Relaxed surfaces of BaP10 (Cmc21)

Miller indices refer to the conventional cell with roughly a = 6.5 Å, b = 12.9 Å, c = 12.1 Å. A slab's termination, or an adsorbate's site, needn't be the most stable one. Unless it was free, the lattice is the bulk crystal's, which may come from another functional.

A (010) slab (4 Ba and 40 P atoms), relaxed in r2SCAN:
44
Lattice="6.4849 0 0 0 12.1192 0 0 0 27.0662" pbc="T T F"
P 0 11.162 7.905
Ba 0 6.211 8.293
P 1.624 1.978 8.574
P 4.861 1.978 8.574
P 3.242 7.251 8.951
P 0 9.437 9.182
P 3.242 9.422 9.182
P 0 0.667 9.369
P 3.242 0.738 9.407
P 1.611 3.739 9.99
P 4.873 3.739 9.99
P 1.635 9.793 10.656
P 4.85 9.793 10.656
P 3.242 6.742 11.059
P 3.242 3.305 11.435
P 0 6.684 11.356
P 3.242 1.153 11.535
P 0 3.322 11.462
P 1.685 7.982 11.997
P 4.8 7.982 11.997
Ba 0 0.053 12.605
P 0 5.053 12.807
P 3.242 11.113 14.259
Ba 3.242 6.112 14.461
P 1.557 1.923 15.069
P 4.928 1.923 15.069
P 0 7.212 15.532
P 0 9.364 15.632
P 3.242 9.382 15.604
P 3.242 0.624 15.71
P 0 0.682 16.007
P 1.608 3.733 16.41
P 4.877 3.733 16.41
P 1.631 9.799 17.076
P 4.854 9.799 17.076
P 3.242 6.726 17.697
P 0 6.798 17.659
P 0 3.362 17.884
P 3.242 3.377 17.884
P 0 1.192 18.116
P 1.619 8.038 18.492
P 4.866 8.038 18.492
Ba 3.242 0.152 18.774
P 3.242 5.102 19.161

A (021) slab (4 Ba and 40 P atoms), relaxed in r2SCAN with the first 17 atoms held:
44
Lattice="6.4849 0 0 3.2424 13.7203 0 0 0 27.1709" pbc="T T F"
P 1.618 4.133 11.571
P 4.866 4.133 11.571
Ba 6.485 7.162 12.351
P 3.242 1.64 13.331
P 6.485 1.649 13.549
P 1.652 3.143 13.59
P 4.833 3.143 13.59
P 4.894 9.999 13.581
P 8.076 9.999 13.581
P 4.861 12.226 13.892
P 8.109 12.226 13.892
P 3.242 7.083 14.218
P 3.242 9.195 14.841
P 6.485 9.37 14.971
P 3.242 12.531 15.384
P 6.485 12.563 15.375
P 6.485 0.982 15.647
P 4.84 7.09 7.837
P 8.13 7.09 7.837
P 4.766 9.349 8.087
P 8.204 9.349 8.087
P 6.485 4.266 8.537
P 6.485 6.374 9.159
P 3.242 6.492 9.226
P 6.485 9.934 9.287
P 3.242 9.698 9.658
P 3.242 3.143 10.441
P 6.485 3.167 10.387
P 6.485 11.418 10.621
P 3.242 7.901 10.872
Ba 3.242 13.268 10.975
P 3.242 1.116 11.229
P 6.485 6.127 16.173
P 3.242 6.153 16.203
Ba 3.242 2.893 16.575
P 6.485 10.783 16.609
P 6.485 4.176 17.108
P 4.88 7.183 17.273
P 8.09 7.183 17.273
Ba 3.242 10.066 17.778
P 3.242 4.733 19.202
P 6.485 4.786 19.198
P 1.671 6.221 19.338
P 4.814 6.221 19.338

A (011) slab (6 Ba and 60 P atoms), relaxed in r2SCAN with the first 22 atoms held:
66
Lattice="6.4849 0 0 0 17.6736 0 0 0 28.0107" pbc="T T F"
P 0 6.639 12.339
P 3.242 6.656 12.311
P 1.624 16.406 12.625
P 4.861 16.406 12.625
Ba 0 11.116 12.793
P 1.618 7.997 13.028
P 4.866 7.997 13.028
P 1.591 14.198 13.046
P 4.894 14.198 13.046
P 3.242 1.642 13.49
P 3.242 5.01 13.709
Ba 0 3.463 13.908
P 0 17.202 13.921
P 3.242 17.175 13.94
P 3.242 13.841 14.497
P 3.242 11.642 14.586
P 0 14.049 14.564
P 1.652 7.708 15.258
P 4.833 7.708 15.258
P 3.242 6.202 15.497
P 0 15.905 15.648
P 0 6.281 15.7
P 0 1.865 7.824
P 3.242 1.648 7.954
P 1.689 11.664 8.038
P 4.796 11.664 8.038
P 1.717 3.088 8.484
P 4.767 3.088 8.484
P 1.659 9.457 8.54
P 4.825 9.457 8.54
Ba 3.242 6.1 9.159
P 0 0.24 9.269
P 0 12.446 9.271
P 3.242 12.462 9.382
Ba 3.242 16.417 9.583
P 0 14.428 9.713
P 0 9.212 10.007
P 3.242 9.357 10.067
P 0 6.994 10.168
P 1.59 2.983 10.779
P 4.895 2.983 10.779
P 0 1.489 11.044
P 3.242 11.211 11.164
P 3.242 1.578 11.274
P 0 11.271 16.757
P 3.242 11.296 16.756
P 1.619 3.482 16.944
P 4.866 3.482 16.944
P 1.695 1.265 17.088
P 4.79 1.265 17.088
Ba 3.242 15.724 17.137
P 1.611 12.627 17.441
P 4.874 12.627 17.441
P 0 6.298 17.885
P 0 16.132 17.907
Ba 3.242 8.2 18.244
P 0 9.678 18.222
P 0 0.573 18.336
P 0 4.136 18.313
P 3.242 4.129 18.344
P 3.242 0.977 18.678
P 1.64 12.342 19.701
P 4.845 12.342 19.701
P 3.242 2.7 19.926
P 0 10.891 20.018
P 3.242 10.931 20.051
